Relaxed surfaces of Dy3La3Cu2Si2S14 (P3)

Miller indices refer to the conventional cell with roughly a = 10.1 Å, c = 5.7 Å. A slab's termination, or an adsorbate's site, needn't be the most stable one. Unless it was free, the lattice is the bulk crystal's, which may come from another functional.

A (10-10) slab (4 Cu, 6 Dy, 6 La, 28 S and 4 Si atoms), relaxed in r2SCAN+rVV10 with the first 22 atoms held:
48
Lattice="5.7405 0 0 0 10.0731 0 0 0 32.6633" pbc="T T F"
S 4.446 2.916 12.782
S 2.907 9.79 12.981
Dy 1.445 2.104 13.09
S 4.446 6.772 13.449
Dy 1.445 7.445 13.998
S 1.543 4.655 14.179
S 0.143 0 14.91
Si 3.778 0 14.91
La 4.327 4.483 15.142
S 2.907 1.812 15.629
S 2.907 8.544 16.12
S 0.211 6.561 16.544
S 0.211 3.17 17.134
Dy 1.445 0.525 17.642
Si 0.986 5.037 17.818
S 3.075 5.037 17.818
S 4.446 0.385 18.499
La 4.327 7.631 18.676
S 1.543 8.378 19.307
La 4.327 2.996 19.635
S 0.211 5.378 19.776
S 1.543 2.076 19.968
S 0.337 1.557 7.804
S 0.3 8.147 8.339
Si 1.034 10.069 8.991
S 3.126 10.01 9.071
Dy 1.294 5.762 9.261
S 4.316 5.39 9.645
La 4.406 2.409 9.917
S 1.555 3.39 10.562
La 4.345 8.11 10.847
S 0.282 0.302 11.043
S 1.52 7.152 11.352
Cu 4.456 5.038 11.94
Cu 1.63 5.032 12.031
Cu 4.524 0.015 20.712
Cu 1.582 10.061 20.818
S 4.442 7.985 21.479
S 2.918 4.805 21.611
Dy 1.431 7.076 21.868
S 4.458 1.697 22.184
Dy 1.493 2.657 22.636
S 1.448 9.792 23.081
S 0.112 5.039 23.369
Si 3.752 4.993 23.612
La 4.237 9.425 23.727
S 2.949 6.867 24.305
S 3.023 3.381 24.744

A (0001) slab (4 Cu, 6 Dy, 6 La, 28 S and 4 Si atoms), relaxed in r2SCAN+rVV10 with the first 16 atoms held:
48
Lattice="10.0731 0 0 -5.0365 8.7235 0 0 0 26.6616" pbc="T T F"
S 4.695 0.95 12.326
S 6.903 3.591 12.326
S 3.512 4.182 12.326
S 0 5.816 12.258
Si 5.037 2.908 13.101
Dy -0.525 3.084 13.56
Dy 2.628 6.727 13.56
Dy -2.104 7.636 13.56
Cu 0 0 13.744
S 7.997 0.758 13.658
S 1.695 1.419 13.658
S 5.418 6.546 13.658
S 1.529 4.606 15.022
S -1.812 5.096 15.022
S 0.283 7.745 15.022
S 5.037 2.908 15.191
Cu 0 0 7.682
S 8.037 0.913 7.743
S 1.808 1.307 7.743
S 5.264 6.504 7.743
Dy -0.294 2.817 8.351
Dy 2.744 7.061 8.351
Dy -2.45 7.57 8.351
S 1.592 4.688 9.143
S -1.772 5.001 9.143
S 0.181 7.758 9.143
S 5.037 2.908 9.325
Si 0 5.816 10.135
La 6.949 1.275 10.685
La 2.666 2.068 10.685
La 5.495 5.38 10.685
S -0.307 2.206 10.833
S 3.28 7.355 10.833
S -2.973 7.886 10.833
Cu 0 0 11
Si 0 5.816 16.073
Cu 0 0 16.339
S -0.496 2.16 16.343
S 3.414 7.215 16.343
S -2.919 8.073 16.343
La 7.04 0.905 16.499
La 2.3 2.174 16.499
La 5.769 5.645 16.499
S 0 5.816 18.054
S 4.542 0.946 18.287
S 6.982 3.461 18.287
S 3.585 4.317 18.287
Si 5.037 2.908 18.499

A (02-21) slab (6 Cu, 9 Dy, 9 La, 42 S and 6 Si atoms), relaxed in r2SCAN+rVV10 with the first 26 atoms held:
72
Lattice="10.0731 0 0 -5.0365 14.4191 0 0 0 26.0582" pbc="T T F"
S 2.076 5.341 11.292
S 1.736 8.986 11.293
S 3.507 13.947 11.708
S -1.695 4.941 11.819
S -2.121 8.583 11.824
S -3.224 13.651 12.099
S -0.382 11.687 12.428
Cu 0 8.161 12.483
Dy 2.408 11.5 12.513
S 3.17 2.566 12.742
Si 5.037 3.596 12.667
Dy 0.525 3.856 13.085
S 6.561 2.208 13.212
La 2.996 7.357 13.241
Dy -2.933 10.95 13.236
Si 5.037 13.909 13.199
La 4.483 0.067 13.346
S 5.037 5.26 13.931
La 7.631 6.776 14.005
S 5.378 8.734 14.112
S 0.385 6.764 14.218
Cu 0 10.438 14.213
S 4.753 12.048 14.207
S 0 1.166 14.472
S 2.076 9.912 14.765
S 1.736 13.557 14.766
S 2.189 4.812 7.8
S 3.464 9.277 8.134
S 7.938 4.377 8.2
Cu 0.009 4.935 8.242
S 8.929 0.381 8.316
S 6.879 8.924 8.526
S -0.255 7.273 8.948
S -2.042 12.527 8.894
Dy 2.407 7.063 9.195
S 1.367 12.016 9.423
Si 5.019 9.182 9.513
Si -0.232 13.257 9.533
Dy 7.304 6.415 9.744
La 2.749 3.024 9.766
La -0.695 9.901 9.819
Dy 5.349 13.455 9.806
La 7.872 2.295 10.03
S 4.961 0.748 10.252
S 5.355 4.086 10.624
Cu -0.001 5.909 10.741
S 4.806 7.367 10.668
S 5.012 10.859 10.926
S 0.437 2.15 11
S 8.453 4.164 15.268
S -1.716 9.487 15.306
S -2.029 13.113 15.317
S 1.781 3.895 15.62
Dy 7.741 1.558 15.878
Cu 0.093 12.59 16.009
Si 5.048 8.25 16.197
S 4.328 1.855 16.449
S 3.155 7.234 16.398
Dy 0.58 8.444 16.383
Dy 1.712 1.009 16.575
La 4.406 4.706 16.578
Si -0.037 4.344 16.732
S 6.426 6.752 16.795
La 3.157 12.067 16.812
Cu 5.564 0.43 17.425
La -2.461 11.368 17.413
S 5.09 9.908 17.489
S 0.424 11.031 17.65
S -0.318 2.502 17.767
S 0.023 6.126 17.801
S -4.266 13.39 17.921
S 7.532 0.024 18.091

A (11-21) slab (6 Cu, 9 Dy, 9 La, 42 S and 6 Si atoms), relaxed in r2SCAN+rVV10 with the first 26 atoms held:
72
Lattice="11.5939 0 0 -1.5336 11.4921 0 0 0 27.7051" pbc="T T F"
S 4.305 9.333 11.956
S 1.84 4.298 12.313
S 7.322 6.922 12.257
Si 8.264 5.025 12.512
S 10.56 2.124 12.593
S 1.362 7.807 12.63
Cu 0.727 0.831 12.936
La 9.933 8.234 12.88
S 10.269 5.381 13.147
La 4.355 3.32 13.182
S 7.884 10.19 13.2
Dy 1.832 10.656 13.209
S 4.265 6.358 13.566
S 7.229 3.843 13.89
La 8.382 1.098 14.299
S 5.509 0.84 14.384
S 2.242 1.41 14.441
Si 2.505 7.276 14.354
Dy 5.944 8.441 14.397
Dy 0.362 3.444 14.625
Cu 9.362 10.694 14.836
S 3.183 9.142 15.142
S -0.359 9.454 15.084
S 8.319 7.349 15.392
S 1.463 6.086 15.742
S 4.48 3.675 16.043
S 4.13 2.451 7.725
S 10.198 10.289 8.265
La 2.737 0.279 8.832
S 4.239 11.181 8.762
S 1.668 5.493 8.948
Cu 3.383 4.122 8.962
S 1.639 8.879 9.271
S 0.452 1.905 9.493
Si -0.404 9.026 9.544
La 7.211 6.718 9.599
Dy 5.836 2.298 9.659
S 7.076 9.541 9.705
S 10.116 7.256 10.008
S 5.051 4.925 10.364
S 8.327 4.198 10.466
La -0.325 4.396 10.536
Si 5.302 10.512 10.464
Dy 10.321 0.099 10.719
Dy 2.963 6.606 10.893
Cu 2.038 2.462 11.01
S 7.639 0.883 11.221
S 3.913 1.248 11.26
S -0.411 10.476 11.478
S 10.643 1.101 15.95
S 6.158 10.35 16.194
Si 5.349 1.742 16.362
S 10.172 4.548 16.481
Cu 7.967 9.095 16.719
La 7.261 5.169 16.929
S 7.334 2.175 17.009
La -0.006 11.353 17.127
S 1.449 2.944 17.315
Dy 10.598 7.437 17.495
S 4.938 6.83 17.555
S 4.308 0.638 17.777
Dy 2.776 5.239 17.788
La 3.931 9.461 18.056
Dy 9.068 0.181 18.201
Si -0.366 3.746 18.2
S 9.466 9.847 18.206
S 1.193 8.887 18.288
Cu 6.725 7.958 18.824
S 8.448 6.551 18.913
S 0.432 5.519 19.123
S 10.234 2.375 19.391
S 6.108 9.951 19.661
